Relaxed structures from a DFT study of Bi on C's site in SiC (P63mc)

They can include metastable forms and reference structures, such as a clean host or a free molecule. Learned potentials proposed many of the starting structures, and made any amorphous part.

A periodic cell (BiC47Si48, charge +3, atomic moments summing to 1.5 μB), relaxed in r2SCAN:
96
Lattice="0 0 10.0772 9.2335 5.3309 0 0 10.6619 0" pbc="T T T"
Si 0.001 5.33 -0.001
Si 3.095 5.344 0.002
Si 6.158 5.332 0.002
Si 1.544 7.977 0.006
Si 4.6 8.003 0.006
Si 6.143 10.675 0.005
Si 4.638 13.334 0.002
Si 7.693 13.309 0.007
C 1.605 2.703 1.781
C 7.649 8.026 1.797
C 0.004 10.606 1.798
C 4.631 2.675 1.885
C 0.001 5.323 1.895
C 3.094 5.337 1.885
C 6.167 5.337 1.898
C 1.54 7.982 1.888
C 4.608 8.005 1.888
C 3.073 10.665 1.895
C 6.144 10.67 1.887
C 7.698 13.315 1.889
Si 0.018 1.788 2.007
Si 4.626 4.447 2.51
Si 1.557 4.454 2.481
Si 0.001 7.1 2.513
Si 3.08 7.109 2.505
Si 6.141 7.118 2.489
Si 1.542 9.754 2.488
Si 4.611 9.777 2.512
Si 7.679 9.784 2.487
Si 3.098 12.447 2.48
Si 6.158 12.44 2.505
Si 7.696 15.087 2.49
C 4.625 4.447 4.408
C 1.568 4.492 4.4
C 3.075 7.109 4.396
C 6.091 7.111 4.406
Bi 9.224 7.093 4.352
C 1.568 9.718 4.404
C 4.606 9.776 4.41
C 7.661 9.824 4.404
C 3.137 12.437 4.399
C 6.156 12.435 4.397
C 9.231 12.428 4.411
C 7.666 15.046 4.407
Si 3.126 5.377 5.044
Si 1.55 7.928 5.048
Si 4.55 8.015 5.046
Si 6.101 10.706 5.048
Si 4.681 13.345 5.044
Si 7.678 13.261 5.045
Si 6.147 5.325 5.055
Si 3.084 10.655 5.055
Si 9.231 10.67 5.055
Si 1.96 2.907 5.229
Si 7.29 8.226 5.239
Si 9.232 15.531 5.239
C -0.001 5.332 6.925
C 3.09 5.338 6.921
C 6.154 5.329 6.925
C 1.539 7.98 6.926
C 4.603 8.002 6.925
C 3.08 10.659 6.925
C 6.143 10.669 6.926
C 4.631 13.332 6.922
C 7.694 13.311 6.926
C 1.572 2.683 6.998
C 7.645 8.022 7.018
C 9.232 15.934 7.019
Si 3.146 3.592 7.604
Si 1.546 6.208 7.57
Si 4.624 6.231 7.57
Si 7.67 6.204 7.577
Si 0.001 8.809 7.617
Si 3.066 8.881 7.57
Si 6.091 8.921 7.616
Si 9.228 8.914 7.572
Si 1.562 11.529 7.572
Si 7.687 11.54 7.57
Si 4.612 11.56 7.57
Si 6.171 14.214 7.57
C 0.003 3.557 9.443
C 3.126 3.58 9.448
C 7.694 6.218 9.448
C 1.544 11.55 9.443
C 1.547 6.207 9.456
C 4.627 6.231 9.456
C 0.002 8.832 9.462
C 3.067 8.885 9.457
C 6.112 8.912 9.461
C 7.691 11.539 9.457
C 4.611 11.562 9.456
C 6.172 14.218 9.456
Si 1.587 2.692 9.995
Si 7.653 8.021 10.001
Si 0.002 10.613 10.002
Si 3.078 10.662 10.076

A periodic cell (BiC47Si48, charge +2, atomic moments summing to 0.7 μB), relaxed in r2SCAN:
96
Lattice="0 0 10.0772 9.2335 5.3309 0 0 10.6619 0" pbc="T T T"
Si 0.003 5.326 0
Si 3.098 5.344 0.006
Si 6.161 5.333 0.001
Si 1.544 7.977 0.006
Si 4.601 8.005 0.004
Si 3.076 10.665 -0.001
Si 6.143 10.674 0.005
Si 4.639 13.337 0.006
Si 7.695 13.307 0.005
C 1.596 2.698 1.787
C 7.641 8.025 1.787
C 9.232 15.931 1.787
C 0.003 5.32 1.895
C 3.094 5.34 1.887
C 6.166 5.335 1.897
C 1.539 7.984 1.889
C 4.606 8.005 1.886
C 3.07 10.668 1.894
C 6.146 10.666 1.888
C 4.633 13.335 1.887
C 7.697 13.311 1.886
Si 0.004 1.778 2.023
Si 3.097 1.789 2.496
Si 4.625 4.446 2.516
Si 1.56 4.453 2.497
Si 0 7.097 2.515
Si 3.079 7.111 2.511
Si 6.139 7.117 2.494
Si 1.535 9.759 2.49
Si 4.608 9.778 2.514
Si 7.681 9.776 2.489
Si 6.158 12.436 2.51
Si 7.694 15.082 2.496
Bi 0.001 1.774 4.378
C 4.627 4.448 4.411
C 1.599 4.528 4.409
C 3.074 7.122 4.4
C 6.059 7.11 4.408
C 1.557 9.725 4.407
C 4.601 9.779 4.411
C 7.663 9.812 4.407
C 3.174 12.448 4.408
C 6.161 12.424 4.399
C 9.23 12.423 4.412
C 7.645 15.011 4.408
Si 0.011 5.329 5.048
Si 6.145 5.322 5.049
Si 3.123 5.385 5.041
Si 1.544 7.935 5.046
Si 4.543 8.018 5.044
Si 3.078 10.672 5.048
Si 6.103 10.697 5.046
Si 4.682 13.339 5.042
Si 7.673 13.251 5.044
Si 1.918 2.891 5.207
Si 7.287 8.197 5.222
Si 9.197 15.544 5.22
C 0.004 5.329 6.923
C 3.098 5.345 6.926
C 6.157 5.33 6.924
C 1.54 7.98 6.926
C 4.602 8.006 6.927
C 3.078 10.664 6.923
C 6.144 10.669 6.926
C 4.639 13.335 6.926
C 7.696 13.307 6.927
C 1.603 2.702 7.017
C 7.646 8.021 7.01
C 9.232 15.932 7.013
Si 0.01 3.574 7.565
Si 3.143 3.59 7.607
Si 1.551 6.207 7.567
Si 4.625 6.232 7.568
Si 7.675 6.205 7.57
Si 0.002 8.812 7.611
Si 3.065 8.887 7.568
Si 6.096 8.92 7.61
Si 1.56 11.546 7.564
Si 7.692 11.536 7.568
Si 4.612 11.565 7.567
Si 6.173 14.213 7.568
C 0.004 3.557 9.44
C 7.694 6.218 9.441
C 1.544 11.551 9.439
C 3.133 3.584 9.457
C 1.549 6.207 9.457
C 4.63 6.233 9.457
C 0.004 8.83 9.456
C 3.066 8.888 9.456
C 6.113 8.913 9.455
C 7.693 11.536 9.456
C 4.612 11.563 9.457
C 6.175 14.218 9.457
Si 1.589 2.693 10.001
Si 7.654 8.021 10
Si 0.002 10.612 10.001

A periodic cell (BiC91Si92, charge +1), relaxed in r2SCAN:
184
Lattice="1.5389 7.9964 10.0772 10.7724 7.9964 0 -9.2335 10.6619 0" pbc="T T T"
Si 6.153 5.341 0.011
Si -4.618 7.997 -0.001
Si -1.546 7.98 0.016
Si 1.544 7.981 0.016
Si -0.003 10.649 0.008
Si -3.081 10.655 0.004
Si 3.074 10.657 0.001
Si -4.618 13.329 0.005
Si -1.541 13.324 0.004
Si 1.545 13.324 0.004
Si 4.628 13.32 0.009
Si 3.085 15.99 0.002
C 1.591 2.694 1.783
C 9.178 10.69 1.78
C 1.538 18.592 1.781
C 0 5.321 1.894
C 3.092 5.334 1.88
C -4.625 7.996 1.885
C -1.546 7.986 1.897
C 1.543 7.986 1.897
C 4.623 7.999 1.884
C 7.701 7.996 1.89
C -6.163 10.664 1.893
C -3.083 10.655 1.889
C -0.005 10.654 1.89
C 3.071 10.657 1.885
C 6.145 10.664 1.874
C -4.608 13.329 1.888
C -1.535 13.319 1.886
C 1.539 13.318 1.887
C 4.617 13.318 1.89
C 7.681 13.33 1.878
C -3.07 15.998 1.894
C 0.002 15.977 1.878
C 3.077 15.982 1.886
Si 10.771 9.77 2.038
Si -1.558 4.45 2.498
Si 1.557 4.451 2.499
Si -3.09 7.111 2.518
Si -0.002 7.103 2.521
Si 3.089 7.112 2.517
Si 6.159 7.11 2.521
Si -4.623 9.771 2.519
Si -1.544 9.766 2.519
Si 1.534 9.767 2.518
Si 4.607 9.774 2.511
Si 7.677 9.778 2.496
Si -6.141 12.446 2.504
Si -3.069 12.431 2.515
Si 0.002 12.43 2.517
Si 3.076 12.431 2.517
Si 6.151 12.435 2.516
Si -4.606 15.106 2.517
Si -1.539 15.092 2.515
Si 1.539 15.091 2.516
Si 4.617 15.092 2.515
Si 0 17.746 2.5
Si 3.077 17.75 2.504
C 1.6 4.533 4.409
C -0.003 7.109 4.411
C 3.099 7.143 4.408
C -4.627 9.776 4.41
C -1.544 9.768 4.409
C 1.523 9.77 4.408
C 4.577 9.779 4.404
C 7.588 9.773 4.407
C -6.049 12.447 4.413
C -3.04 12.419 4.407
C 0.01 12.428 4.409
C 3.076 12.43 4.41
C 6.15 12.435 4.412
C 9.17 12.528 4.407
C -4.6 15.109 4.412
C -1.557 15.063 4.408
C 1.539 15.082 4.413
C 4.635 15.067 4.408
C 7.671 15.141 4.41
C -0.048 17.666 4.411
C 3.124 17.67 4.414
C -3.076 17.769 4.413
Bi 1.543 20.429 4.4
Si -0.003 5.343 5.036
Si -1.545 7.999 5.031
Si 1.539 7.999 5.028
Si 4.625 8.013 5.034
Si -3.081 10.65 5.031
Si -0.009 10.655 5.029
Si 3.052 10.658 5.03
Si 6.08 10.663 5.034
Si -4.534 13.328 5.038
Si -1.525 13.303 5.033
Si 1.541 13.309 5.035
Si 4.615 13.31 5.035
Si 7.647 13.393 5.038
Si -0.033 15.914 5.041
Si 3.11 15.916 5.041
Si -3.068 15.991 5.038
Si 6.141 16.004 5.038
Si -6.106 16.057 5.034
Si -1.548 18.648 5.044
Si 4.623 18.653 5.045
Si 8.854 10.878 5.194
Si -7.32 13.545 5.195
Si 1.537 18.219 5.2
C 1.539 7.988 6.913
C -3.087 10.654 6.914
C -0.009 10.657 6.914
C 3.073 10.66 6.915
C 6.148 10.662 6.925
C -4.599 13.33 6.931
C -1.535 13.322 6.917
C 1.539 13.32 6.922
C 4.616 13.325 6.92
C 7.681 13.336 6.932
C 10.767 13.322 6.915
C -6.135 15.997 6.923
C -3.071 15.992 6.927
C -0.001 15.971 6.936
C 3.078 15.972 6.936
C 6.147 15.996 6.925
C 9.226 15.988 6.916
C -4.609 18.661 6.919
C -1.538 18.654 6.928
C 4.613 18.656 6.927
C 1.537 18.59 7.022
C -0.055 21.352 7.017
C 3.133 21.353 7.017
Si -0.006 8.878 7.532
Si 3.08 8.881 7.534
Si -1.555 11.549 7.531
Si 1.532 11.546 7.536
Si 4.615 11.553 7.539
Si -7.688 16.867 7.532
Si 7.652 11.576 7.622
Si -3.064 14.216 7.56
Si 0 14.197 7.562
Si 3.079 14.198 7.563
Si 6.146 14.224 7.56
Si 9.228 14.217 7.555
Si 1.538 16.824 7.628
Si -4.604 16.89 7.559
Si -1.535 16.872 7.563
Si 4.612 16.875 7.563
Si 7.69 16.879 7.552
Si -3.079 19.549 7.56
Si -0.016 19.535 7.58
Si 3.09 19.535 7.579
Si 6.157 19.545 7.556
Si 1.539 22.225 7.574
Si 4.665 22.233 7.62
C 3.081 8.88 9.424
C 1.535 11.549 9.425
C -1.571 11.562 9.409
C 4.64 11.563 9.416
C 7.695 16.88 9.447
C 10.768 16.875 9.422
C 6.147 19.544 9.448
C 3.081 24.84 9.411
C -3.078 14.219 9.451
C -0.002 14.204 9.456
C 3.079 14.204 9.457
C 6.157 14.223 9.452
C 9.235 14.212 9.451
C -4.614 16.885 9.453
C -1.537 16.876 9.456
C 1.538 16.851 9.496
C 4.612 16.877 9.456
C -3.076 19.549 9.455
C -0.003 19.54 9.463
C 3.074 19.541 9.462
C -1.551 22.225 9.489
C 1.539 22.203 9.457
C 4.639 22.215 9.487
Si 1.539 7.949 9.992
Si -0.042 10.679 9.991
Si 3.112 10.681 9.995
Si -1.547 13.327 10.067
Si 1.538 13.318 10.074
Si 4.626 13.329 10.069
Si 6.156 15.995 10.075
Si 9.234 15.991 10.068
Si -4.618 18.661 10.072
Si 7.684 18.658 10.062
Si 1.539 23.978 10.068

A periodic cell (BiC91Si92, charge -1), relaxed in r2SCAN:
184
Lattice="1.5389 7.9964 10.0772 10.7724 7.9964 0 -9.2335 10.6619 0" pbc="T T T"
Si 6.151 5.339 0.004
Si -4.62 7.999 0
Si -1.546 7.983 0.011
Si 1.536 7.985 0.01
Si -0.007 10.649 0.002
Si -3.084 10.658 0.008
Si 3.071 10.661 0.004
Si 1.543 13.327 0
Si 4.622 13.325 0.004
Si 3.083 15.992 0
C 1.585 2.695 1.79
C 9.183 10.687 1.788
C 1.537 18.598 1.786
C 0 5.325 1.885
C 3.089 5.334 1.884
C -4.627 7.995 1.887
C -1.548 7.986 1.896
C 1.542 7.988 1.895
C 4.621 8 1.885
C 7.696 7.995 1.874
C -6.164 10.666 1.886
C -3.086 10.654 1.895
C -0.006 10.653 1.89
C 3.073 10.657 1.889
C 6.145 10.663 1.873
C -4.61 13.329 1.885
C -1.539 13.322 1.883
C 1.539 13.319 1.884
C 4.614 13.32 1.884
C 7.681 13.328 1.877
C -3.071 15.998 1.891
C 0.002 15.979 1.88
C 3.075 15.984 1.883
Si 10.774 9.769 2.111
Si -1.552 4.449 2.504
Si 1.551 4.449 2.504
Si -3.092 7.107 2.525
Si -0.003 7.103 2.521
Si 3.087 7.112 2.52
Si 6.16 7.11 2.521
Si -4.627 9.77 2.523
Si -1.545 9.765 2.521
Si 1.534 9.768 2.519
Si 4.61 9.775 2.522
Si 7.679 9.773 2.502
Si -6.146 12.446 2.507
Si -3.072 12.433 2.518
Si 0 12.432 2.514
Si 3.076 12.433 2.518
Si 6.147 12.435 2.516
Si -4.606 15.106 2.518
Si -1.538 15.094 2.52
Si 1.539 15.091 2.517
Si 4.613 15.093 2.521
Si -0.004 17.751 2.503
Si 3.077 17.754 2.507
C 1.593 4.53 4.405
C 0 7.111 4.412
C 3.098 7.138 4.41
C 7.584 9.749 4.393
C -4.625 9.772 4.413
C -1.544 9.765 4.41
C 1.525 9.77 4.409
C 4.585 9.78 4.412
C -6.055 12.438 4.407
C -3.043 12.419 4.408
C 0.006 12.425 4.407
C 3.075 12.428 4.41
C 6.138 12.44 4.401
C 9.192 12.538 4.392
C -4.596 15.106 4.41
C -1.55 15.062 4.412
C 1.541 15.071 4.406
C 4.628 15.068 4.412
C 7.669 15.129 4.414
C -0.068 17.669 4.396
C 3.14 17.679 4.399
C -3.08 17.765 4.413
Bi 1.474 20.404 4.497
Si -0.003 5.339 5.033
Si -1.549 7.992 5.031
Si 1.54 7.998 5.03
Si 4.627 8.012 5.035
Si -3.084 10.648 5.032
Si -0.009 10.654 5.028
Si 3.058 10.656 5.031
Si 6.11 10.674 5.046
Si -4.548 13.326 5.04
Si -1.527 13.305 5.032
Si 1.54 13.308 5.033
Si 4.615 13.311 5.032
Si 7.654 13.358 5.049
Si -0.015 15.93 5.049
Si 3.093 15.936 5.049
Si -6.11 16.042 5.036
Si -3.065 15.991 5.039
Si 6.139 15.998 5.038
Si -1.548 18.646 5.039
Si 4.62 18.651 5.041
Si 8.758 10.93 5.243
Si -7.323 13.543 5.196
Si 1.533 18.133 5.237
C 1.541 7.989 6.915
C -3.092 10.653 6.915
C -0.012 10.658 6.913
C 3.066 10.661 6.916
C 6.133 10.656 6.934
C -4.592 13.328 6.933
C -1.536 13.318 6.916
C 1.538 13.323 6.922
C 4.617 13.319 6.92
C 10.767 13.319 6.916
C 7.679 13.356 6.942
C -6.136 16.004 6.925
C -3.073 15.992 6.926
C -0.015 15.964 6.944
C 3.088 15.965 6.941
C 6.142 15.999 6.925
C 9.228 15.989 6.915
C -4.605 18.661 6.92
C -1.532 18.657 6.93
C 4.604 18.661 6.927
C 1.535 18.601 7.041
C -0.038 21.344 7.039
C 3.137 21.357 7.02
Si -0.007 8.878 7.529
Si 3.085 8.882 7.533
Si -1.56 11.547 7.531
Si 1.53 11.549 7.533
Si 4.611 11.546 7.541
Si -7.69 16.868 7.533
Si 7.687 16.875 7.546
Si 7.653 11.577 7.577
Si -3.063 14.216 7.558
Si -0.006 14.202 7.562
Si 3.083 14.2 7.562
Si 6.145 14.23 7.562
Si 9.226 14.218 7.553
Si 1.536 16.822 7.593
Si -4.606 16.891 7.553
Si -1.536 16.873 7.562
Si 4.606 16.877 7.561
Si 0.001 19.547 7.587
Si 3.07 19.548 7.581
Si 6.152 19.547 7.551
Si -3.078 19.553 7.561
Si 1.539 22.207 7.575
Si 4.666 22.236 7.602
C 3.078 8.884 9.423
C -1.569 11.56 9.412
C 1.532 11.551 9.423
C 4.631 11.565 9.421
C 9.235 14.214 9.448
C 7.69 16.882 9.441
C 10.766 16.878 9.419
C 6.145 19.547 9.446
C 3.079 24.847 9.413
C -3.079 14.221 9.45
C -0.004 14.205 9.455
C 3.077 14.207 9.456
C 6.15 14.225 9.455
C -4.616 16.888 9.451
C -1.541 16.879 9.458
C 1.533 16.852 9.485
C 4.608 16.883 9.456
C -0.012 19.541 9.474
C 3.075 19.543 9.468
C -3.077 19.552 9.456
C -1.557 22.23 9.473
C 1.538 22.211 9.462
C 4.637 22.22 9.477
Si 1.536 7.957 10
Si -0.037 10.677 10.003
Si 3.103 10.681 10.004
Si -1.549 13.327 10.068
Si 1.536 13.322 10.07
Si 4.621 13.331 10.073
Si 6.152 15.998 10.075
Si 9.231 15.991 10.06
Si -4.619 18.665 10.068
Si 7.682 18.659 10.062
Si -3.078 21.331 10.076
Si -0.009 21.326 10.074
Si 1.538 23.981 10.07

A periodic cell (BiC91Si92, atomic moments summing to 0.3 μB), relaxed in r2SCAN:
184
Lattice="1.5389 7.9964 10.0772 10.7724 7.9964 0 -9.2335 10.6619 0" pbc="T T T"
Si 6.153 5.344 0.01
Si -4.618 8 -0.001
Si -1.542 7.986 0.009
Si 1.537 7.986 0.009
Si -3.082 10.66 0.005
Si 3.074 10.661 0.002
Si -4.618 13.332 0.003
Si -1.542 13.327 0.004
Si 1.544 13.325 0.001
Si 4.626 13.325 0.007
Si 3.084 15.993 0
C 1.588 2.695 1.788
C 9.18 10.691 1.786
C 1.538 18.598 1.781
C -0.001 5.322 1.895
C 3.091 5.335 1.881
C -4.627 7.999 1.886
C -1.547 7.988 1.894
C 1.541 7.989 1.894
C 4.622 8 1.883
C 7.697 8 1.879
C -6.161 10.669 1.883
C -3.084 10.658 1.891
C -0.005 10.655 1.886
C 3.072 10.659 1.886
C 6.144 10.666 1.873
C -4.608 13.331 1.886
C -1.536 13.323 1.886
C 1.539 13.319 1.881
C 4.616 13.321 1.889
C 7.681 13.331 1.879
C -3.069 16.001 1.893
C 0.002 15.979 1.873
C 3.075 15.984 1.881
Si 10.77 9.776 2.085
Si -1.557 4.449 2.501
Si 1.555 4.449 2.502
Si -3.091 7.113 2.517
Si -0.003 7.105 2.519
Si 3.087 7.114 2.515
Si 6.16 7.113 2.52
Si -4.625 9.774 2.519
Si -1.543 9.768 2.517
Si 1.533 9.769 2.515
Si 4.608 9.776 2.512
Si 7.677 9.779 2.497
Si -6.141 12.448 2.505
Si -3.069 12.434 2.517
Si 0.002 12.432 2.515
Si 3.075 12.434 2.516
Si 6.149 12.437 2.516
Si -4.605 15.109 2.517
Si -1.535 15.096 2.522
Si 1.539 15.091 2.514
Si 4.613 15.096 2.522
Si -0.004 17.75 2.499
Si 3.08 17.753 2.504
C 1.595 4.53 4.407
C -0.004 7.11 4.41
C 3.096 7.143 4.407
C -4.622 9.777 4.41
C -1.543 9.768 4.407
C 1.524 9.771 4.407
C 4.579 9.78 4.405
C 7.589 9.777 4.405
C -3.04 12.422 4.407
C 0.008 12.427 4.407
C 3.076 12.429 4.409
C 6.147 12.438 4.411
C -6.049 12.451 4.41
C 9.174 12.525 4.405
C -4.598 15.112 4.411
C -1.548 15.067 4.412
C 1.539 15.067 4.399
C 4.625 15.071 4.411
C 7.67 15.139 4.409
C -0.077 17.672 4.387
C 3.151 17.676 4.391
C -3.08 17.772 4.412
Bi 1.542 20.309 4.45
Si -0.004 5.34 5.033
Si -1.547 7.999 5.029
Si 1.538 8 5.027
Si 4.624 8.012 5.033
Si -3.08 10.651 5.03
Si -0.009 10.657 5.027
Si 3.054 10.659 5.029
Si 6.085 10.666 5.034
Si -4.537 13.331 5.037
Si -1.524 13.31 5.032
Si 1.54 13.311 5.031
Si 4.611 13.316 5.034
Si 7.649 13.389 5.036
Si -3.061 15.993 5.037
Si 6.135 16.003 5.035
Si -6.108 16.053 5.032
Si -1.546 18.648 5.037
Si 4.621 18.653 5.038
Si -0.006 15.935 5.052
Si 3.082 15.936 5.052
Si 8.88 10.866 5.182
Si -7.341 13.536 5.185
Si 1.536 18.056 5.261
C 1.539 7.991 6.911
C -3.088 10.656 6.913
C -0.009 10.658 6.913
C 3.071 10.661 6.915
C 6.146 10.665 6.924
C -4.597 13.332 6.93
C -1.537 13.319 6.917
C 1.538 13.322 6.922
C 4.615 13.322 6.919
C 7.679 13.341 6.93
C 10.767 13.325 6.913
C -6.135 16.002 6.921
C -3.074 15.996 6.925
C -0.019 15.963 6.948
C 3.094 15.964 6.947
C 6.148 15.999 6.923
C 9.227 15.99 6.914
C -4.608 18.665 6.918
C -1.535 18.656 6.926
C 4.61 18.659 6.925
C 1.536 18.619 7.049
C -0.058 21.36 7.014
C 3.135 21.361 7.014
Si -0.006 8.88 7.532
Si 3.081 8.883 7.535
Si -1.556 11.549 7.53
Si 1.532 11.549 7.537
Si 4.614 11.554 7.538
Si -7.689 16.87 7.531
Si 7.689 16.881 7.548
Si 7.652 11.579 7.614
Si -3.063 14.219 7.558
Si -0.006 14.2 7.565
Si 3.081 14.201 7.564
Si 6.142 14.227 7.558
Si 9.227 14.219 7.551
Si 1.537 16.828 7.584
Si -4.604 16.893 7.555
Si -1.536 16.872 7.564
Si 4.611 16.875 7.563
Si -0.009 19.543 7.582
Si 3.083 19.544 7.58
Si 6.154 19.548 7.553
Si -3.075 19.551 7.556
Si 1.538 22.223 7.568
Si 4.664 22.237 7.612
C 3.079 8.883 9.423
C 1.534 11.549 9.427
C -1.569 11.562 9.411
C 4.637 11.564 9.417
C 9.234 14.215 9.446
C -4.615 16.889 9.45
C 7.692 16.883 9.442
C 10.767 16.877 9.421
C 6.148 19.548 9.447
C 3.08 24.844 9.409
C -3.077 14.222 9.45
C -0.001 14.204 9.459
C 3.077 14.205 9.459
C 6.155 14.225 9.451
C -1.539 16.881 9.458
C 1.536 16.853 9.481
C 4.611 16.882 9.457
C -0.008 19.546 9.468
C 3.078 19.545 9.464
C -3.076 19.553 9.451
C -1.553 22.228 9.486
C 1.538 22.205 9.453
C 4.639 22.218 9.482
Si 1.538 7.953 9.998
Si -0.039 10.679 9.998
Si 3.108 10.681 10.001
Si -1.547 13.329 10.068
Si 1.537 13.319 10.075
Si 4.623 13.331 10.07
Si 6.154 15.999 10.073
Si 9.232 15.994 10.063
Si 1.535 18.645 10.075
Si -4.617 18.665 10.068
Si 7.683 18.66 10.061
Si 1.539 23.979 10.066

A periodic cell (BiC91Si92, charge +3), relaxed in r2SCAN:
184
Lattice="1.5389 7.9964 10.0772 10.7724 7.9964 0 -9.2335 10.6619 0" pbc="T T T"
Si 6.155 5.343 0.011
Si -4.617 7.995 0.002
Si -1.549 7.982 0.019
Si 1.548 7.984 0.019
Si 4.619 8 -0.001
Si -3.085 10.656 0.014
Si -0.003 10.656 0.019
Si 3.076 10.659 0.007
Si -4.619 13.328 0.005
Si -1.54 13.325 0.012
Si 1.545 13.326 0.009
Si 4.629 13.324 0.013
Si 3.085 15.994 0.001
C 1.597 2.692 1.777
C 9.174 10.684 1.774
C 1.534 18.596 1.778
C 0.002 5.318 1.892
C 3.093 5.333 1.88
C -4.62 7.995 1.889
C -1.544 7.986 1.898
C 1.539 7.987 1.897
C 4.62 7.998 1.886
C 7.696 7.997 1.89
C -6.161 10.665 1.895
C -3.083 10.656 1.894
C -0.005 10.656 1.895
C 3.069 10.66 1.888
C 6.141 10.665 1.876
C -4.604 13.33 1.886
C -1.535 13.323 1.89
C 1.539 13.324 1.89
C 4.616 13.324 1.895
C 7.686 13.324 1.882
C -3.071 15.999 1.892
C 0.001 15.982 1.88
C 3.075 15.991 1.891
Si 10.774 9.778 2.001
Si -1.55 4.439 2.478
Si 1.561 4.449 2.487
Si -3.083 7.104 2.513
Si -0.001 7.101 2.519
Si 3.085 7.11 2.514
Si 6.152 7.108 2.518
Si -4.617 9.768 2.519
Si -1.543 9.765 2.522
Si 1.533 9.768 2.519
Si 4.601 9.773 2.509
Si 7.668 9.779 2.486
Si -6.13 12.447 2.498
Si -3.066 12.433 2.517
Si 0.002 12.433 2.519
Si 3.075 12.434 2.517
Si 6.148 12.437 2.511
Si -4.604 15.106 2.515
Si -1.542 15.097 2.511
Si 1.538 15.096 2.51
Si 4.618 15.102 2.51
Si -0.007 17.752 2.483
Si 3.073 17.764 2.482
C 1.593 4.498 4.406
C -0.005 7.09 4.411
C 3.088 7.127 4.406
C -4.622 9.766 4.411
C -1.545 9.759 4.41
C 1.519 9.764 4.409
C 4.564 9.772 4.403
C 7.572 9.765 4.403
C -6.032 12.443 4.411
C -3.03 12.421 4.408
C 0.011 12.43 4.409
C 3.073 12.434 4.409
C 6.141 12.437 4.411
C 9.224 12.431 4.399
C -4.597 15.104 4.411
C -1.556 15.077 4.406
C 1.533 15.096 4.412
C 4.621 15.103 4.407
C 7.689 15.105 4.407
C -0.049 17.708 4.406
C -3.089 17.764 4.412
C 3.074 17.775 4.405
Bi 1.553 20.447 4.375
Si 0.012 5.328 5.045
Si -1.539 7.989 5.034
Si 1.536 7.991 5.028
Si 4.612 8.003 5.036
Si -3.073 10.649 5.034
Si -0.01 10.651 5.029
Si 3.043 10.656 5.03
Si 6.047 10.661 5.039
Si -4.516 13.329 5.042
Si -1.518 13.304 5.037
Si 1.538 13.305 5.039
Si 4.597 13.319 5.039
Si -6.1 16.042 5.036
Si -3.074 15.991 5.043
Si 6.151 15.994 5.046
Si 7.642 13.359 5.051
Si -0.038 15.904 5.052
Si 3.084 15.92 5.058
Si -1.585 18.641 5.057
Si 4.643 18.664 5.059
Si 8.792 10.828 5.239
Si -7.289 13.522 5.222
Si 1.493 18.156 5.264
C 1.537 7.986 6.911
C -3.085 10.654 6.914
C -0.009 10.658 6.913
C 3.071 10.661 6.913
C 6.145 10.662 6.924
C -4.597 13.329 6.933
C -1.534 13.326 6.918
C 1.539 13.325 6.922
C 4.614 13.333 6.917
C 7.687 13.325 6.932
C 10.769 13.316 6.918
C -6.136 15.992 6.924
C -3.072 15.992 6.929
C -0.002 15.981 6.938
C 3.075 15.988 6.937
C 6.152 15.993 6.926
C 9.227 15.984 6.915
C -4.615 18.659 6.919
C -1.547 18.653 6.933
C 4.617 18.656 6.932
C 1.531 18.616 7.022
C -0.048 21.337 7.02
C 3.137 21.35 7.028
Si -0.006 8.877 7.529
Si 3.076 8.88 7.533
Si -1.554 11.549 7.53
Si 1.531 11.544 7.537
Si 4.608 11.557 7.54
Si -7.686 16.868 7.533
Si 7.641 11.575 7.633
Si -3.063 14.216 7.565
Si -0.002 14.193 7.568
Si 3.075 14.197 7.568
Si 6.146 14.224 7.564
Si 9.233 14.218 7.557
Si 1.534 16.813 7.645
Si -4.607 16.888 7.562
Si -1.546 16.871 7.574
Si 4.622 16.877 7.571
Si 7.695 16.879 7.553
Si -3.093 19.546 7.567
Si -0.037 19.53 7.605
Si 3.106 19.54 7.594
Si 6.166 19.547 7.563
Si 1.546 22.227 7.582
Si 4.674 22.235 7.631
C 3.079 8.881 9.423
C 1.535 11.549 9.425
C -1.573 11.563 9.408
C 4.643 11.567 9.413
C 9.235 14.212 9.45
C 7.694 16.881 9.447
C 10.766 16.875 9.418
C 3.08 24.84 9.412
C -3.076 14.219 9.455
C -0.001 14.208 9.457
C 3.079 14.21 9.456
C 6.159 14.222 9.451
C -4.614 16.885 9.455
C -1.538 16.878 9.461
C 1.537 16.86 9.499
C 4.613 16.879 9.457
C -3.079 19.549 9.457
C -0.006 19.54 9.474
C 3.074 19.542 9.467
C 6.146 19.547 9.452
C -1.549 22.222 9.49
C 1.538 22.203 9.459
C 4.639 22.217 9.494
Si 1.535 7.951 9.976
Si -0.046 10.678 9.976
Si 3.117 10.683 9.984
Si -1.546 13.325 10.066
Si 1.539 13.319 10.07
Si 4.627 13.331 10.069
Si 9.231 15.992 10.062
Si -4.619 18.659 10.07
Si 7.682 18.659 10.061
Si 1.538 23.98 10.066
